Relaxed crystal structures

TiWN3 (P4/nmm), relaxed in r2SCAN:
{"group": "P4/nmm", "origin": 2, "cell": {"a": 3.882, "c": 9.765}, "sites": [["Ti", "2c", 0.25, 0.25, 0.0539], ["W", "2c", 0.25, 0.25, 0.4304], ["N", "2a", 0.75, 0.25, 0], ["N", "2b", 0.75, 0.25, 0.5], ["N", "2c", 0.25, 0.25, 0.2531]]}

TiWN3 (Pnma), relaxed in r2SCAN:
{"group": "Pnma", "cell": {"a": 7.93, "b": 2.914, "c": 8.001}, "sites": [["W", "4c", 0.9766, 0.25, 0.3114], ["Ti", "4c", 0.3074, 0.25, 0.505], ["N", "4c", 0.0447, 0.25, 0.8692], ["N", "4c", 0.8828, 0.25, 0.5502], ["N", "4c", 0.2212, 0.25, 0.1979]]}

TiWN3 (Cmcm), relaxed in r2SCAN:
{"group": "Cmcm", "cell": {"a": 9.126, "b": 4.934, "c": 9.824}, "sites": [["W", "8g", 0.3483, 0.3654, 0.25], ["Ti", "8e", 0.3471, 0, 0], ["N", "8f", 0, 0.7021, 0.1147], ["N", "16h", 0.3018, 0.6758, 0.125]]}

TiWN3 (R32), relaxed in r2SCAN:
{"group": "R32", "cell": {"a": 5.116, "c": 14.09}, "sites": [["W", "6c", 0, 0, 0.1003], ["Ti", "6c", 0, 0, 0.396], ["N", "9d", 0.3085, 0, 0], ["N", "9e", 0.6818, 0, 0.5]]}

TiWN3 (R-3), no spin, relaxed in r2SCAN:
{"group": "R-3", "cell": {"a": 5.118, "c": 14.137}, "sites": [["Ti", "6c", 0, 0, 0.1514], ["W", "6c", 0, 0, 0.3563], ["N", "18f", 0.0077, 0.3173, 0.2505]]}

TiWN3 (Cmcm), relaxed in r2SCAN:
{"group": "Cmcm", "cell": {"a": 8.845, "b": 5.068, "c": 19.76}, "sites": [["W", "4a", 0, 0, 0], ["Ti", "8e", 0.3292, 0, 0], ["N", "8f", 0, 0.3439, 0.0573], ["N", "16h", 0.3438, 0.3247, 0.0558], ["Ti", "8f", 0, 0.647, 0.1227], ["N", "8f", 0, -0.0301, 0.1889], ["N", "16h", 0.3429, -0.001, 0.1887], ["W", "4c", 0, 0.3043, 0.25], ["W", "8g", 0.3249, 0.3325, 0.25]]}

TiWN3 (Cmcm), no spin, relaxed in r2SCAN:
{"group": "Cmcm", "cell": {"a": 8.824, "b": 5.145, "c": 19.861}, "sites": [["Ti", "4a", 0, 0, 0], ["W", "8e", 0.3318, 0, 0], ["N", "8f", 0, 0.3508, 0.0557], ["N", "16h", 0.3366, 0.3269, 0.0542], ["Ti", "8f", 0, 0.6724, 0.1348], ["N", "8f", 0, -0.0194, 0.1892], ["N", "16h", 0.3404, 0.0222, 0.1889], ["Ti", "4c", 0, 0.3218, 0.25], ["W", "8g", 0.3214, 0.3514, 0.25]]}

TiWN3 (C2/m), relaxed in r2SCAN:
{"group": "C2/m", "cell": {"a": 9.487, "b": 4.013, "c": 6.121, "beta": 109.68}, "sites": [["W", "4i", 0.0277, 0, 0.7855], ["Ti", "4i", 0.18, 0.5, 0.6015], ["N", "4i", 0.0068, 0.5, 0.7258], ["N", "4i", 0.1632, 0, 0.5783], ["N", "4i", 0.849, 0, 0.91]]}

TiWN3 (P2/m), relaxed in r2SCAN:
{"group": "P2/m", "cell": {"a": 5.024, "b": 2.942, "c": 13.795, "beta": 91.22}, "sites": [["Ti", "1a", 0, 0, 0], ["Ti", "1e", 0.5, 0.5, 0], ["N", "2m", 0.3463, 0, 0.081], ["N", "2n", 0.8263, 0.5, 0.088], ["Ti", "2m", 0.6553, 0, 0.1741], ["N", "2m", -0.0215, 0, 0.2727], ["N", "2n", 0.4957, 0.5, 0.2665], ["W", "2m", 0.3225, 0, 0.3564], ["W", "2n", 0.827, 0.5, 0.3606], ["N", "2m", -0.0033, 0, 0.4496], ["N", "2n", 0.4962, 0.5, 0.4489]]}

TiWN3 (P2/m), relaxed in r2SCAN:
{"group": "P2/m", "cell": {"a": 5.07, "b": 2.935, "c": 26.536, "beta": 92.87}, "sites": [["Ti", "1a", 0, 0, 0], ["Ti", "1e", 0.5, 0.5, 0], ["N", "2m", 0.6743, 0, 0.0463], ["N", "2n", 0.1824, 0.5, 0.047], ["Ti", "2m", 0.3531, 0, 0.0981], ["Ti", "2n", 0.8656, 0.5, 0.0923], ["N", "2m", 0.0225, 0, 0.1332], ["N", "2n", 0.5534, 0.5, 0.1397], ["Ti", "2m", 0.7261, 0, 0.1853], ["N", "2m", 0.4365, 0, 0.2348], ["N", "2n", 0.9193, 0.5, 0.2318], ["W", "2m", 0.1111, 0, 0.2787], ["W", "2n", 0.6078, 0.5, 0.2814], ["N", "2m", 0.4525, 0, 0.3276], ["N", "2n", 0.9568, 0.5, 0.3267], ["N", "2m", 0.4673, 0, 0.3808], ["N", "2n", 0.9701, 0.5, 0.3803], ["W", "2m", 0.1473, 0, 0.4271], ["W", "2n", 0.6477, 0.5, 0.4271], ["N", "2m", 0.493, 0, 0.4735], ["N", "2n", 0.9931, 0.5, 0.4735]]}

TiWN3 (C2/m), relaxed in r2SCAN:
{"group": "C2/m", "cell": {"a": 5.064, "b": 8.768, "c": 26.593, "beta": 93.58}, "sites": [["Ti", "4g", 0, 0.3331, 0], ["N", "4i", 0.673, 0, 0.0465], ["N", "8j", 0.6886, 0.3284, 0.0472], ["Ti", "4i", 0.3631, 0, 0.091], ["Ti", "8j", 0.365, 0.3406, 0.0911], ["N", "4i", 0.0569, 0, 0.1382], ["N", "8j", 0.0399, 0.3277, 0.1375], ["Ti", "8j", 0.7276, 0.3333, 0.1808], ["N", "4i", 0.4036, 0, 0.2328], ["N", "8j", 0.4165, 0.329, 0.2328], ["W", "4i", 0.0913, 0, 0.2803], ["W", "8j", 0.0962, 0.335, 0.2802], ["N", "4i", 0.4412, 0, 0.3272], ["N", "8j", 0.4443, 0.3322, 0.3272], ["N", "4i", 0.4604, 0, 0.3805], ["N", "8j", 0.461, 0.3331, 0.3805], ["W", "4i", 0.1428, 0, 0.4271], ["W", "8j", 0.1428, 0.3333, 0.4271], ["N", "4i", 0.4913, 0, 0.4736], ["N", "8j", 0.4913, 0.3333, 0.4736]]}

TiWN3 (C2/m), no spin, relaxed in r2SCAN:
{"group": "C2/m", "cell": {"a": 4.923, "b": 9.436, "c": 4.905, "beta": 103.83}, "sites": [["W", "4g", 0, 0.3617, 0], ["Ti", "4h", 0, 0.1563, 0.5], ["N", "4i", 0.7531, 0, 0.2563], ["N", "8j", 0.7571, 0.3063, 0.2471]]}

TiWN3 (C2/c), relaxed in r2SCAN:
{"group": "C2/c", "cell": {"a": 5.295, "b": 8.649, "c": 10.329, "beta": 112.08}, "sites": [["W", "8f", 0.9682, 0.3174, 0.0037], ["Ti", "4e", 0, 0.5199, 0.25], ["Ti", "4e", 0, 0.8677, 0.25], ["N", "8f", 0.7156, 0.0065, 0.1237], ["N", "8f", 0.7466, 0.3485, 0.1256], ["N", "8f", 0.7796, 0.6893, 0.1241]]}

TiWN3 (C2/m), relaxed in r2SCAN:
{"group": "C2/m", "cell": {"a": 5.085, "b": 8.806, "c": 31.198, "beta": 93.13}, "sites": [["Ti", "4g", 0, 0.3335, 0], ["N", "4i", 0.3556, 0, 0.0401], ["N", "8j", 0.342, 0.3287, 0.0401], ["Ti", "4i", 0.7017, 0, 0.0773], ["Ti", "8j", 0.6868, 0.3385, 0.0771], ["N", "4i", 0.0391, 0, 0.1178], ["N", "8j", 0.0388, 0.3334, 0.1173], ["Ti", "4i", 0.3996, 0, 0.1586], ["Ti", "8j", 0.38, 0.3267, 0.1584], ["N", "4i", 0.7507, 0, 0.1934], ["N", "8j", 0.721, 0.3432, 0.1933], ["W", "4i", 0.0776, 0, 0.2332], ["N", "4i", 0.414, 0, 0.2735], ["N", "8j", 0.4294, 0.3385, 0.2735], ["W", "4i", 0.766, 0, 0.313], ["W", "8j", 0.7731, 0.331, 0.313], ["N", "4i", 0.4479, 0, 0.353], ["N", "8j", 0.4522, 0.3348, 0.353], ["N", "4i", 0.4656, 0, 0.3985], ["N", "8j", 0.4662, 0.3335, 0.3985], ["W", "4i", 0.8126, 0, 0.438], ["W", "8j", 0.8126, 0.3333, 0.438], ["N", "4i", 0.4925, 0, 0.4775], ["N", "8j", 0.4924, 0.3333, 0.4775]]}

TiWN3 (R3m), relaxed in r2SCAN:
{"group": "R3m", "cell": {"a": 5.831, "c": 60.524}, "sites": [["N", "3a", 0, 0, 0], ["N", "9b", 0.5064, 0.4936, -0.0016], ["Ti", "9b", 0.5064, 0.4936, 0.3562], ["N", "3a", 0, 0, 0.7071], ["N", "9b", 0.4987, 0.5013, 0.7061], ["Ti", "9b", 0.5023, 0.4977, 0.0615], ["N", "3a", 0, 0, 0.4137], ["N", "9b", 0.5, 0.5, 0.4137], ["Ti", "9b", 0.4978, 0.5022, 0.7658], ["N", "3a", 0, 0, 0.1202], ["N", "9b", 0.5013, 0.4987, 0.1212], ["Ti", "9b", 0.4936, 0.5064, 0.4712], ["N", "3a", 0, 0, 0.8273], ["N", "9b", 0.4937, 0.5063, 0.8289], ["W", "3a", 0, 0, 0.1836], ["W", "9b", 0.4987, 0.5013, 0.1824], ["N", "3a", 0, 0, 0.8697], ["N", "9b", 0.5016, 0.4984, 0.8701], ["N", "3a", 0, 0, 0.8932], ["N", "9b", 0.501, 0.499, 0.8934], ["W", "3a", 0, 0, 0.247], ["W", "9b", 0.5003, 0.4997, 0.2472], ["N", "3a", 0, 0, 0.9344], ["N", "9b", 0.4989, 0.5011, 0.9342], ["N", "3a", 0, 0, 0.9577], ["N", "9b", 0.4984, 0.5016, 0.9573], ["W", "3a", 0, 0, 0.6437], ["W", "9b", 0.5013, 0.4987, 0.6449]]}

TiWN3 (Cm), relaxed in r2SCAN:
{"group": "Cm", "cell": {"a": 5.072, "b": 8.786, "c": 32.844, "beta": 90.03}, "sites": [["N", "2a", 0, 0, 0], ["N", "4b", 0.0128, 0.3291, 0], ["Ti", "4b", 0.3414, 0.3334, 0.042], ["N", "2a", 0.6848, 0, 0.0766], ["N", "4b", 0.6704, 0.3285, 0.0767], ["Ti", "2a", 0.0222, 0, 0.1133], ["Ti", "4b", 0.0018, 0.3401, 0.1132], ["N", "2a", 0.3421, 0, 0.1517], ["N", "4b", 0.3419, 0.3333, 0.1512], ["Ti", "2a", 0.6636, 0, 0.1891], ["Ti", "4b", 0.6812, 0.3392, 0.1892], ["N", "2a", -0.002, 0, 0.2242], ["N", "4b", 0.0145, 0.3279, 0.2243], ["Ti", "4b", 0.3421, 0.3332, 0.2631], ["N", "2a", 0.6838, 0, 0.2997], ["N", "4b", 0.6701, 0.3289, 0.3005], ["Ti", "2a", 0.0096, 0, 0.3358], ["Ti", "4b", 0.0069, 0.3411, 0.3359], ["N", "2a", 0.3307, 0, 0.3741], ["N", "4b", 0.3483, 0.3275, 0.3734], ["Ti", "4b", 0.6748, 0.3335, 0.4082], ["N", "2a", 0.0158, 0, 0.4503], ["N", "4b", 0.0029, 0.329, 0.4502], ["W", "2a", 0.3439, 0, 0.4885], ["W", "4b", 0.3389, 0.335, 0.4885], ["N", "2a", 0.0095, 0, 0.5265], ["N", "4b", 0.0063, 0.3322, 0.5265], ["N", "2a", 0.0079, 0, 0.5696], ["N", "4b", 0.0073, 0.3331, 0.5696], ["W", "2a", 0.3409, 0, 0.6071], ["W", "4b", 0.3409, 0.3333, 0.6072], ["N", "2a", 0.0077, 0, 0.6447], ["N", "4b", 0.0077, 0.3333, 0.6447], ["N", "2a", 0.0078, 0, 0.6878], ["N", "4b", 0.0078, 0.3333, 0.6878], ["W", "2a", 0.3412, 0, 0.7254], ["W", "4b", 0.3412, 0.3333, 0.7254], ["N", "2a", 0.008, 0, 0.7629], ["N", "4b", 0.008, 0.3333, 0.7629], ["N", "2a", 0.008, 0, 0.8056], ["N", "4b", 0.0081, 0.3333, 0.8056], ["W", "2a", 0.6748, 0, 0.8431], ["W", "4b", 0.6748, 0.3333, 0.8431], ["N", "2a", 0.0078, 0, 0.8807], ["N", "4b", 0.0085, 0.3331, 0.8807], ["N", "2a", 0.0062, 0, 0.9238], ["N", "4b", 0.0094, 0.3323, 0.9238], ["W", "2a", 0.6717, 0, 0.9617], ["W", "4b", 0.6768, 0.335, 0.9617]]}

TiWN3 (Cm), relaxed in r2SCAN:
{"group": "Cm", "cell": {"a": 5.043, "b": 8.793, "c": 20.279, "beta": 95.18}, "sites": [["N", "2a", 0, 0, 0], ["N", "4b", 0.0126, 0.3289, 0.0001], ["Ti", "4b", 0.3653, 0.3341, 0.0682], ["N", "2a", 0.73, 0, 0.1245], ["N", "4b", 0.7124, 0.3277, 0.1253], ["Ti", "2a", 0.0736, 0, 0.1861], ["Ti", "4b", 0.0766, 0.3399, 0.1864], ["N", "2a", 0.4193, 0, 0.2455], ["N", "4b", 0.4338, 0.3276, 0.2434], ["Ti", "4b", 0.7814, 0.3384, 0.3071], ["N", "2a", 0.1206, 0, 0.367], ["N", "4b", 0.1262, 0.3117, 0.3669], ["Ti", "4b", 0.4698, 0.3402, 0.4207], ["N", "2a", 0.8302, 0, 0.4897], ["N", "4b", 0.8199, 0.3283, 0.4904], ["W", "2a", 0.1835, 0, 0.5524], ["W", "4b", 0.1782, 0.3349, 0.5525], ["N", "2a", 0.8709, 0, 0.6142], ["N", "4b", 0.8677, 0.3323, 0.6143], ["N", "2a", 0.8948, 0, 0.6843], ["N", "4b", 0.894, 0.3331, 0.6843], ["W", "2a", 0.25, 0, 0.7456], ["W", "4b", 0.25, 0.3333, 0.7455], ["N", "2a", 0.9382, 0, 0.8066], ["N", "4b", 0.9389, 0.3331, 0.8066], ["N", "2a", 0.9615, 0, 0.876], ["N", "4b", 0.9647, 0.3322, 0.876], ["W", "2a", 0.6492, 0, 0.9376], ["W", "4b", 0.6542, 0.335, 0.9377]]}

TiWN3 (C2/m), no spin, relaxed in r2SCAN:
{"group": "C2/m", "cell": {"a": 5.007, "b": 8.861, "c": 13.825, "beta": 91.03}, "sites": [["Ti", "4g", 0, 0.3433, 0], ["N", "4i", 0.3158, 0, 0.0862], ["N", "8j", 0.3278, 0.3073, 0.0889], ["Ti", "8j", 0.6506, 0.3396, 0.1671], ["N", "4i", -0.0048, 0, 0.2672], ["N", "8j", 0.9848, 0.3284, 0.2686], ["W", "4i", 0.3308, 0, 0.3593], ["W", "8j", 0.3255, 0.3349, 0.3593], ["N", "4i", -0.0008, 0, 0.4493], ["N", "8j", 0.9967, 0.3321, 0.4494]]}
